Relaxed structures from a DFT study of SiCl2 adsorbed on Rh(111)

They can include metastable forms and reference structures, such as a clean host or a free molecule. Learned potentials proposed many of the starting structures, and made any amorphous part.

A slab (Cl2Rh64Si), relaxed in rev-vdW-DF2 with the first 32 atoms held:
67
Lattice="10.7803 0 0 -5.3901 9.336 0 0 0 22.5" pbc="T T F"
Rh 0 1.556 6
Rh 2.695 1.556 6
Rh 5.39 1.556 6
Rh 8.085 1.556 6
Rh -1.347 3.89 6
Rh 1.347 3.89 6
Rh 4.043 3.89 6
Rh 6.738 3.89 6
Rh -2.695 6.224 6
Rh 0 6.224 6
Rh 2.695 6.224 6
Rh 5.39 6.224 6
Rh -4.043 8.558 6
Rh -1.348 8.558 6
Rh 1.348 8.558 6
Rh 4.043 8.558 6
Rh 1.347 0.778 8.2
Rh 4.043 0.778 8.2
Rh 6.738 0.778 8.2
Rh 9.433 0.778 8.2
Rh 0 3.112 8.2
Rh 2.695 3.112 8.2
Rh 5.39 3.112 8.2
Rh 8.085 3.112 8.2
Rh -1.347 5.446 8.2
Rh 1.347 5.446 8.2
Rh 4.043 5.446 8.2
Rh 6.738 5.446 8.2
Rh -2.695 7.78 8.2
Rh 0 7.78 8.2
Rh 2.695 7.78 8.2
Rh 5.39 7.78 8.2
Rh 2.693 0.009 10.358
Rh 5.384 -0.001 10.386
Rh 8.076 0.007 10.358
Rh 10.775 0.003 10.371
Rh 1.348 2.335 10.365
Rh 4.047 2.325 10.383
Rh 6.723 2.325 10.387
Rh 9.422 2.335 10.366
Rh -0.005 4.681 10.368
Rh 2.691 4.672 10.367
Rh 5.385 4.669 10.36
Rh 8.078 4.673 10.365
Rh -4.045 7.007 10.364
Rh -1.346 7.007 10.366
Rh 1.337 7.007 10.363
Rh 4.035 7.007 10.363
Rh -0.01 1.564 12.53
Rh 2.659 1.568 12.528
Rh 8.101 1.564 12.527
Rh -1.352 3.896 12.529
Rh 1.335 3.901 12.53
Rh 4.027 3.907 12.525
Rh 6.737 3.906 12.523
Rh -2.712 6.222 12.535
Rh -0.008 6.217 12.547
Rh 2.694 6.22 12.534
Rh 5.383 6.226 12.525
Rh -4.059 8.559 12.533
Rh 4.043 8.562 12.534
Rh 5.38 1.596 12.62
Rh -1.42 8.545 12.591
Rh 1.405 8.54 12.592
Si -0.009 8.715 14.377
Cl 5.37 1.444 15.124
Cl -0.012 7.631 16.134

A slab (Cl2Rh64Si), relaxed in rev-vdW-DF2 with the first 32 atoms held:
67
Lattice="10.7803 0 0 -5.3901 9.336 0 0 0 22.5" pbc="T T F"
Rh 0 1.556 6
Rh 2.695 1.556 6
Rh 5.39 1.556 6
Rh 8.085 1.556 6
Rh -1.347 3.89 6
Rh 1.347 3.89 6
Rh 4.043 3.89 6
Rh 6.738 3.89 6
Rh -2.695 6.224 6
Rh 0 6.224 6
Rh 2.695 6.224 6
Rh 5.39 6.224 6
Rh -4.043 8.558 6
Rh -1.348 8.558 6
Rh 1.348 8.558 6
Rh 4.043 8.558 6
Rh 1.347 0.778 8.2
Rh 4.043 0.778 8.2
Rh 6.738 0.778 8.2
Rh 9.433 0.778 8.2
Rh 0 3.112 8.2
Rh 2.695 3.112 8.2
Rh 5.39 3.112 8.2
Rh 8.085 3.112 8.2
Rh -1.347 5.446 8.2
Rh 1.347 5.446 8.2
Rh 4.043 5.446 8.2
Rh 6.738 5.446 8.2
Rh -2.695 7.78 8.2
Rh 0 7.78 8.2
Rh 2.695 7.78 8.2
Rh 5.39 7.78 8.2
Rh 2.692 0.003 10.367
Rh 5.38 0.004 10.351
Rh 1.343 2.341 10.367
Rh 4.038 2.337 10.37
Rh 6.736 2.332 10.364
Rh 9.425 2.334 10.366
Rh 0.002 4.681 10.371
Rh 2.69 4.667 10.352
Rh 5.382 4.676 10.364
Rh 8.081 4.673 10.363
Rh -1.342 7.005 10.367
Rh 1.349 7.01 10.376
Rh 4.032 7.011 10.382
Rh 6.728 7.006 10.367
Rh 2.692 9.33 10.386
Rh 5.375 9.334 10.383
Rh 0.001 1.571 12.524
Rh 2.688 1.564 12.532
Rh 5.382 1.568 12.531
Rh 8.074 1.591 12.534
Rh -1.351 3.901 12.53
Rh 1.345 3.889 12.53
Rh 4.037 3.891 12.533
Rh 6.734 3.897 12.524
Rh -2.692 6.23 12.529
Rh 5.407 6.214 12.534
Rh -4.036 8.563 12.528
Rh -1.363 8.571 12.528
Rh -0.021 6.225 12.561
Rh 2.712 6.18 12.586
Rh 1.302 8.608 12.59
Rh 4.064 8.577 12.619
Si 2.098 7.444 14.385
Cl 3.876 8.495 15.136
Cl 1.159 6.875 16.131

A slab (Cl2Rh64Si), relaxed in rev-vdW-DF2 with the first 32 atoms held:
67
Lattice="10.7803 0 0 -5.3901 9.336 0 0 0 22.5" pbc="T T F"
Rh 0 1.556 6
Rh 2.695 1.556 6
Rh 5.39 1.556 6
Rh 8.085 1.556 6
Rh -1.347 3.89 6
Rh 1.347 3.89 6
Rh 4.043 3.89 6
Rh 6.738 3.89 6
Rh -2.695 6.224 6
Rh 0 6.224 6
Rh 2.695 6.224 6
Rh 5.39 6.224 6
Rh -4.043 8.558 6
Rh -1.348 8.558 6
Rh 1.348 8.558 6
Rh 4.043 8.558 6
Rh 1.347 0.778 8.2
Rh 4.043 0.778 8.2
Rh 6.738 0.778 8.2
Rh 9.433 0.778 8.2
Rh 0 3.112 8.2
Rh 2.695 3.112 8.2
Rh 5.39 3.112 8.2
Rh 8.085 3.112 8.2
Rh -1.347 5.446 8.2
Rh 1.347 5.446 8.2
Rh 4.043 5.446 8.2
Rh 6.738 5.446 8.2
Rh -2.695 7.78 8.2
Rh 0 7.78 8.2
Rh 2.695 7.78 8.2
Rh 5.39 7.78 8.2
Rh 2.69 0.002 10.367
Rh 5.401 0 10.383
Rh 8.083 0.006 10.386
Rh 10.771 0.006 10.363
Rh 1.334 2.333 10.368
Rh 4.042 2.334 10.365
Rh 6.73 2.332 10.358
Rh 9.429 2.331 10.366
Rh -0.007 4.672 10.366
Rh 2.689 4.677 10.366
Rh 5.385 4.671 10.371
Rh 8.08 4.668 10.364
Rh -1.35 7.007 10.361
Rh 1.349 7.019 10.387
Rh 4.033 7.006 10.358
Rh 6.729 7.006 10.363
Rh 0.003 1.566 12.547
Rh 2.679 1.562 12.53
Rh 5.362 1.582 12.528
Rh -1.354 3.906 12.535
Rh 1.34 3.89 12.53
Rh 4.031 3.895 12.53
Rh 6.73 3.904 12.533
Rh -2.7 6.23 12.525
Rh -0.013 6.217 12.524
Rh 2.696 6.207 12.527
Rh 5.387 6.222 12.534
Rh -4.039 8.561 12.534
Rh -1.37 8.563 12.526
Rh 8.061 1.625 12.591
Rh 1.309 8.548 12.621
Rh 4.088 8.517 12.591
Si 8.63 0.323 14.379
Cl 1.441 8.647 15.124
Cl 9.568 0.864 16.136

A slab (Cl2Rh64Si), relaxed in rev-vdW-DF2 with the first 32 atoms held:
67
Lattice="10.7803 0 0 -5.3901 9.336 0 0 0 22.5" pbc="T T F"
Rh 0 1.556 6
Rh 2.695 1.556 6
Rh 5.39 1.556 6
Rh 8.085 1.556 6
Rh -1.347 3.89 6
Rh 1.347 3.89 6
Rh 4.043 3.89 6
Rh 6.738 3.89 6
Rh -2.695 6.224 6
Rh 0 6.224 6
Rh 2.695 6.224 6
Rh 5.39 6.224 6
Rh -4.043 8.558 6
Rh -1.348 8.558 6
Rh 1.348 8.558 6
Rh 4.043 8.558 6
Rh 1.347 0.778 8.2
Rh 4.043 0.778 8.2
Rh 6.738 0.778 8.2
Rh 9.433 0.778 8.2
Rh 0 3.112 8.2
Rh 2.695 3.112 8.2
Rh 5.39 3.112 8.2
Rh 8.085 3.112 8.2
Rh -1.347 5.446 8.2
Rh 1.347 5.446 8.2
Rh 4.043 5.446 8.2
Rh 6.738 5.446 8.2
Rh -2.695 7.78 8.2
Rh 0 7.78 8.2
Rh 2.695 7.78 8.2
Rh 5.39 7.78 8.2
Rh 0.001 0.008 10.375
Rh 2.684 0.009 10.383
Rh 5.381 0.004 10.367
Rh 8.091 0.003 10.368
Rh 1.344 2.328 10.386
Rh 4.028 2.332 10.383
Rh 6.734 2.337 10.367
Rh 9.423 2.338 10.351
Rh -0.002 4.666 10.364
Rh 2.687 4.668 10.366
Rh 5.386 4.675 10.367
Rh 8.081 4.672 10.37
Rh -1.356 7.01 10.364
Rh 1.343 7.007 10.363
Rh 4.044 7.014 10.371
Rh 6.732 7.001 10.352
Rh 5.397 1.561 12.528
Rh 8.07 1.569 12.528
Rh -1.356 3.902 12.531
Rh 1.336 3.924 12.534
Rh 4.044 3.905 12.524
Rh 6.731 3.898 12.532
Rh -2.701 6.225 12.532
Rh -0.004 6.231 12.524
Rh 2.692 6.234 12.53
Rh 5.387 6.223 12.529
Rh -1.331 8.547 12.533
Rh 1.35 8.563 12.529
Rh -0.046 1.605 12.593
Rh 2.717 1.575 12.618
Rh -4.026 8.514 12.586
Rh 4.02 8.557 12.56
Si 0.753 0.442 14.386
Cl 2.539 1.483 15.131
Cl 5.194 9.229 16.133

A slab (Cl2Rh64Si), relaxed in rev-vdW-DF2 with the first 32 atoms held:
67
Lattice="10.7803 0 0 -5.3901 9.336 0 0 0 22.5" pbc="T T F"
Rh 0 1.556 6
Rh 2.695 1.556 6
Rh 5.39 1.556 6
Rh 8.085 1.556 6
Rh -1.347 3.89 6
Rh 1.347 3.89 6
Rh 4.043 3.89 6
Rh 6.738 3.89 6
Rh -2.695 6.224 6
Rh 0 6.224 6
Rh 2.695 6.224 6
Rh 5.39 6.224 6
Rh -4.043 8.558 6
Rh -1.348 8.558 6
Rh 1.348 8.558 6
Rh 4.043 8.558 6
Rh 1.347 0.778 8.2
Rh 4.043 0.778 8.2
Rh 6.738 0.778 8.2
Rh 9.433 0.778 8.2
Rh 0 3.112 8.2
Rh 2.695 3.112 8.2
Rh 5.39 3.112 8.2
Rh 8.085 3.112 8.2
Rh -1.347 5.446 8.2
Rh 1.347 5.446 8.2
Rh 4.043 5.446 8.2
Rh 6.738 5.446 8.2
Rh -2.695 7.78 8.2
Rh 0 7.78 8.2
Rh 2.695 7.78 8.2
Rh 5.39 7.78 8.2
Rh 2.692 0 10.365
Rh 8.078 0.004 10.368
Rh 10.775 0.005 10.366
Rh 1.336 2.346 10.368
Rh 4.034 2.339 10.364
Rh 6.735 2.342 10.364
Rh 9.429 2.333 10.354
Rh -2.693 4.678 10.385
Rh -0.013 4.676 10.373
Rh 2.679 4.673 10.368
Rh 5.389 4.671 10.365
Rh -4.04 7 10.381
Rh -1.355 6.996 10.385
Rh 1.346 7.006 10.354
Rh 4.036 7.005 10.366
Rh -0.008 9.335 10.364
Rh -0.014 1.554 12.528
Rh 2.681 1.565 12.529
Rh 5.376 1.564 12.526
Rh 8.072 1.559 12.531
Rh 4.027 3.898 12.529
Rh 6.706 3.881 12.531
Rh 2.69 6.236 12.528
Rh 5.362 6.228 12.528
Rh -4.06 8.581 12.528
Rh -1.355 8.59 12.531
Rh 1.338 8.568 12.531
Rh 4.03 8.565 12.53
Rh -1.375 3.846 12.59
Rh 1.353 3.887 12.56
Rh -2.738 6.249 12.621
Rh 0.024 6.269 12.59
Si -0.801 5.13 14.39
Cl -2.592 6.164 15.132
Cl 0.142 4.587 16.143
